Relaxed surfaces of ZrSn5S12 (P2/m)

Miller indices refer to the conventional cell with roughly a = 18.9 Å, b = 3.6 Å, c = 5.7 Å, beta = 89.5°. A slab's termination, or an adsorbate's site, needn't be the most stable one. Unless it was free, the lattice is the bulk crystal's, which may come from another functional.

A (001) slab (24 S, 10 Sn and 2 Zr atoms), relaxed in r2SCAN+rVV10:
36
Lattice="3.6204 0 0 0 18.8746 0 0 0 23.7189" pbc="T T F"
S 0 2.052 7.331
S 1.81 5.209 7.323
S 0 8.353 7.354
S 1.81 11.49 7.396
S 0 14.624 7.425
S 1.81 17.76 7.382
Sn 1.81 3.096 8.788
Sn 0 6.241 8.801
Sn 1.81 9.378 8.846
Zr 0 18.813 8.849
Sn 0 12.515 8.891
Sn 1.81 15.662 8.902
S 1.81 0.993 10.312
S 0 4.129 10.266
S 1.81 7.266 10.296
S 0 10.404 10.338
S 1.81 13.55 10.369
S 0 16.702 10.361
S 0 1.993 13.357
S 1.81 5.145 13.35
S 0 8.291 13.381
S 1.81 11.428 13.422
S 1.81 17.701 13.407
S 0 14.566 13.453
Sn 1.81 3.033 14.817
Sn 0 6.18 14.828
Sn 1.81 9.317 14.873
Sn 0 12.453 14.918
Sn 1.81 15.599 14.931
Zr 0 18.757 14.87
S 1.81 0.935 16.337
S 0 4.071 16.294
S 1.81 7.205 16.323
S 0 10.341 16.365
S 1.81 13.486 16.396
S 0 16.643 16.388

A (001) slab (36 S, 15 Sn and 3 Zr atoms), relaxed in r2SCAN+rVV10 with the first 18 atoms held:
54
Lattice="3.6204 0 0 0 18.8746 0 0 0 29.452" pbc="T T F"
S 0 1.995 13.243
S 1.81 5.144 13.233
S 0 8.29 13.261
S 1.81 11.429 13.301
S 0 14.566 13.326
S 1.81 17.708 13.277
Sn 1.81 3.033 14.677
Sn 0 6.179 14.684
Sn 1.81 9.317 14.726
Zr 0 18.755 14.726
Sn 0 12.456 14.768
Sn 1.81 15.602 14.775
S 0 4.069 16.126
S 1.81 0.927 16.175
S 1.81 7.206 16.151
S 0 10.345 16.191
S 1.81 13.491 16.219
S 0 16.64 16.209
S 0 2.046 7.212
S 1.81 5.211 7.199
S 0 8.356 7.231
S 1.81 11.492 7.275
S 0 14.625 7.306
S 1.81 17.758 7.269
Sn 1.81 3.098 8.662
Sn 0 6.244 8.678
Sn 1.81 9.38 8.724
Zr 0 18.81 8.738
Sn 0 12.516 8.771
Sn 1.81 15.66 8.787
S 0 4.131 10.142
S 1.81 0.999 10.195
S 1.81 7.268 10.174
S 0 10.405 10.218
S 0 16.699 10.249
S 1.81 13.548 10.252
S 0 1.936 19.203
S 1.81 5.087 19.2
S 0 8.23 19.234
S 1.81 11.367 19.278
S 0 14.504 19.31
S 1.81 17.636 19.257
Sn 1.81 2.975 20.665
Sn 0 6.119 20.681
Sn 1.81 9.255 20.728
Zr 0 18.699 20.714
Sn 0 12.391 20.774
Sn 1.81 15.537 20.79
S 0 4.009 22.146
S 1.81 0.877 22.183
S 1.81 7.143 22.177
S 0 10.279 22.221
S 0 16.589 22.24
S 1.81 13.424 22.253
